Relaxed structures: Fm-3m Xe(111) on R-3c Al2O3(0001)

4 cells of Xe(111) on 3 of Al2O3(0001), with [01-1] along [10-10]; the film is strained by −5.0% and −5.0% in the plane and +2.8% along its normal. The learned potential PET-MAD placed the film on the substrate, for up to three pairs of terminations. DFT then relaxed up to 6 Å on each side of the interface, with the rest of the substrate held and the rest of the film rigid, and the same atoms of each slab alone.

The interface (Al48O72Xe24), relaxed in r2SCAN+rVV10:
144
Lattice="0 8.2256 0 -7.1236 -4.1128 0 0 0 50.4" pbc="T T F"
Al -2.374 -1.37 6.758
Al -4.748 2.742 6.758
Al 0.001 2.742 6.758
O -6.32 -2.845 6.951
O -4.053 -1.332 6.95
O -6.249 0.062 6.951
O -1.5 0.062 6.951
O -3.945 1.268 6.951
O -6.427 2.781 6.95
O -1.678 2.781 6.95
O -3.874 4.175 6.951
O -1.571 5.381 6.951
Al -2.374 1.37 7.833
Al -4.749 5.483 7.833
Al 0 5.483 7.833
Al -4.749 0 8.097
Al 0 0 8.097
Al -2.374 4.112 8.097
O -5.489 -1.463 9.097
O -3.112 0.089 9.098
O -5.646 1.371 9.099
O -0.896 1.371 9.099
O -3.115 2.649 9.097
O -5.486 4.202 9.098
O -0.737 4.202 9.098
O -3.271 5.484 9.099
O -0.74 6.762 9.097
Al -4.749 2.741 9.972
Al 0 2.741 9.972
Al -2.374 6.854 9.972
Al -4.749 -2.742 10.429
Al -2.375 1.371 10.429
Al 0 5.484 10.429
O -6.396 -2.631 11.275
O -3.829 -1.371 11.275
O -6.396 -0.111 11.275
O -1.647 -0.111 11.275
O -4.022 1.482 11.275
O -6.203 2.742 11.275
O -1.454 2.742 11.275
O -4.022 4.001 11.275
O -1.647 5.595 11.275
Al -4.749 0 12.113
Al 0 0 12.113
Al -2.374 4.113 12.113
Al -2.374 -1.371 12.595
Al -4.749 2.742 12.595
Al 0 2.742 12.595
O -5.476 -1.259 13.434
O -3.295 0 13.434
O -5.476 1.26 13.434
O -0.727 1.259 13.434
O -3.102 2.853 13.434
O -5.669 4.113 13.434
O -0.92 4.113 13.434
O -3.102 5.372 13.434
O -0.727 6.966 13.434
Al -4.749 -2.742 14.271
Al -2.374 1.371 14.271
Al 0 5.484 14.271
Al -4.749 0 14.754
Al 0 0 14.754
Al -2.374 4.113 14.754
O -6.203 -2.742 15.592
O -4.022 -1.482 15.592
O -6.396 0.111 15.592
O -1.647 0.111 15.592
O -3.829 1.371 15.592
O -6.396 2.63 15.592
O -1.647 2.631 15.592
O -4.022 4.224 15.592
O -1.454 5.484 15.592
Al -2.374 -1.371 16.43
Al -4.749 2.742 16.43
Al 0 2.742 16.43
Al -4.749 -2.742 16.913
Al -2.374 1.371 16.913
Al 0 5.484 16.913
O -5.669 -1.371 17.751
O -3.102 -0.111 17.751
O -5.476 1.482 17.751
O -0.727 1.482 17.751
O -3.295 2.742 17.751
O -5.476 4.001 17.751
O -0.727 4.001 17.751
O -3.102 5.595 17.751
O -0.92 6.855 17.751
Al -7.122 -4.112 18.6
Al -4.75 0 18.597
Al -2.375 4.112 18.6
Al -2.373 -1.371 19.05
Al -4.75 2.742 19.054
Al 0 2.743 19.061
O -6.387 -2.841 19.925
O -4.007 -1.279 19.927
O -6.224 0.006 19.925
O -1.477 -0.002 19.935
O -4.008 1.284 19.931
O -6.382 2.834 19.936
O -1.641 2.835 19.929
O -3.853 4.11 19.933
O -1.635 5.395 19.935
Al -4.753 -2.741 20.929
Al -7.121 1.367 20.937
Al -2.37 1.375 20.938
Al -7.122 -4.107 21.201
Al -4.751 0.001 21.191
Al -2.371 4.109 21.2
O -5.444 -1.409 22.066
O -3.181 0.104 22.071
O -5.622 1.302 22.087
O -0.868 1.313 22.088
O -3.072 2.704 22.091
O -5.554 4.219 22.086
O -0.803 4.212 22.088
O -3.251 5.421 22.07
O -0.691 6.816 22.083
Al -2.374 -1.371 22.213
Al -4.753 2.742 22.248
Al -7.117 -1.369 22.321
Xe -6.491 -1.362 25.385
Xe -6.442 2.746 25.414
Xe -2.888 0.697 25.472
Xe -2.893 4.796 25.475
Xe -4.068 -1.352 29.079
Xe -0.507 0.708 29.072
Xe -4.072 2.758 29.09
Xe -0.5 4.817 29.075
Xe -5.249 0.715 32.688
Xe -1.687 2.771 32.688
Xe -5.249 4.828 32.688
Xe -1.687 6.884 32.688
Xe -6.436 -1.341 36.319
Xe -2.874 0.715 36.319
Xe -6.436 2.771 36.319
Xe -2.874 4.828 36.319
Xe -4.056 -1.343 39.946
Xe -0.494 0.713 39.946
Xe -4.056 2.77 39.946
Xe -0.494 4.826 39.946
Xe -5.247 0.715 43.575
Xe -1.685 2.772 43.575
Xe -5.247 4.828 43.575
Xe -1.685 6.885 43.575

The strained slab of Fm-3m Xe(111) alone (Xe24), relaxed in r2SCAN+rVV10:
24
Lattice="0 8.2256 0 -7.1236 -4.1128 0 0 0 32" pbc="T T F"
Xe -6.448 -1.34 6.911
Xe -2.887 0.713 6.895
Xe -6.448 2.773 6.9
Xe -2.886 4.827 6.907
Xe -4.079 -1.336 10.559
Xe -0.518 0.722 10.557
Xe -4.079 2.776 10.552
Xe -0.518 4.836 10.555
Xe -5.241 0.723 14.218
Xe -1.68 2.779 14.218
Xe -5.241 4.836 14.218
Xe -1.68 6.892 14.218
Xe -6.429 -1.333 17.849
Xe -2.867 0.723 17.849
Xe -6.429 2.779 17.849
Xe -2.867 4.836 17.849
Xe -4.049 -1.335 21.477
Xe -0.487 0.721 21.477
Xe -4.049 2.778 21.477
Xe -0.487 4.834 21.477
Xe -5.24 0.723 25.105
Xe -1.678 2.78 25.105
Xe -5.24 4.836 25.105
Xe -1.678 6.893 25.105
